Relaxed surfaces of NaTaO3 (R-3c)

Miller indices refer to the conventional cell with roughly a = 5.5 Å, c = 13.4 Å. A slab's termination, or an adsorbate's site, needn't be the most stable one. Unless it was free, the lattice is the bulk crystal's, which may come from another functional.

A (01-12) slab (12 Na, 36 O and 12 Ta atoms), relaxed in r2SCAN:
60
Lattice="5.526 0 0 0 10.9801 0 0 0 26.5838" pbc="T T F"
O 2.781 2.299 7.348
O 5.507 0.377 7.433
Na 0.177 2.637 7.415
Na 2.998 0.026 7.453
O 4.283 4.148 8.908
O 1.404 4.154 8.975
O 1.526 9.563 8.991
Ta 2.863 2.727 9.087
O 4.184 9.544 9.084
Ta 0.106 10.969 9.191
Ta 0.074 5.413 9.546
O 1.424 6.845 9.547
O 4.189 6.815 9.543
O 1.473 1.371 9.618
O 4.217 1.397 9.627
Ta 2.839 8.277 9.597
Na 0.129 2.484 11.208
Na 2.915 0.116 11.251
O 2.803 3.252 11.299
O 0.033 4.977 11.344
Na 2.876 5.575 11.318
Na 0.126 8.298 11.439
O 2.788 8.624 11.372
O 0.041 10.611 11.37
O 1.542 6.735 12.947
O 4.311 6.93 12.94
O 1.565 1.313 12.98
O 4.315 1.518 12.988
Ta 2.836 2.78 13.089
Ta 0.072 0 13.292
Ta 0.072 5.49 13.292
Ta 2.833 8.2 13.495
O 1.358 4.05 13.644
O 4.127 4.245 13.636
O 1.354 9.462 13.596
O 4.105 9.667 13.604
Na 0.017 2.682 15.145
O 0.103 0.369 15.214
O 2.881 2.356 15.212
O 0.11 6.003 15.24
Na 2.793 5.405 15.266
O 2.866 7.728 15.285
Na 2.754 10.864 15.333
Na 0.014 8.497 15.375
Ta 2.831 2.703 16.987
O 4.246 4.135 17.036
O 1.48 4.165 17.041
Ta 0.07 5.568 17.038
O 1.452 9.583 16.957
O 4.196 9.609 16.966
Ta 0.037 0.011 17.393
O 1.486 1.436 17.499
Ta 2.806 8.253 17.497
O 4.143 1.417 17.593
O 4.265 6.826 17.609
O 1.386 6.832 17.676
Na 2.671 10.954 19.131
Na 5.492 8.343 19.169
O 2.888 8.681 19.236
O 0.162 10.603 19.15
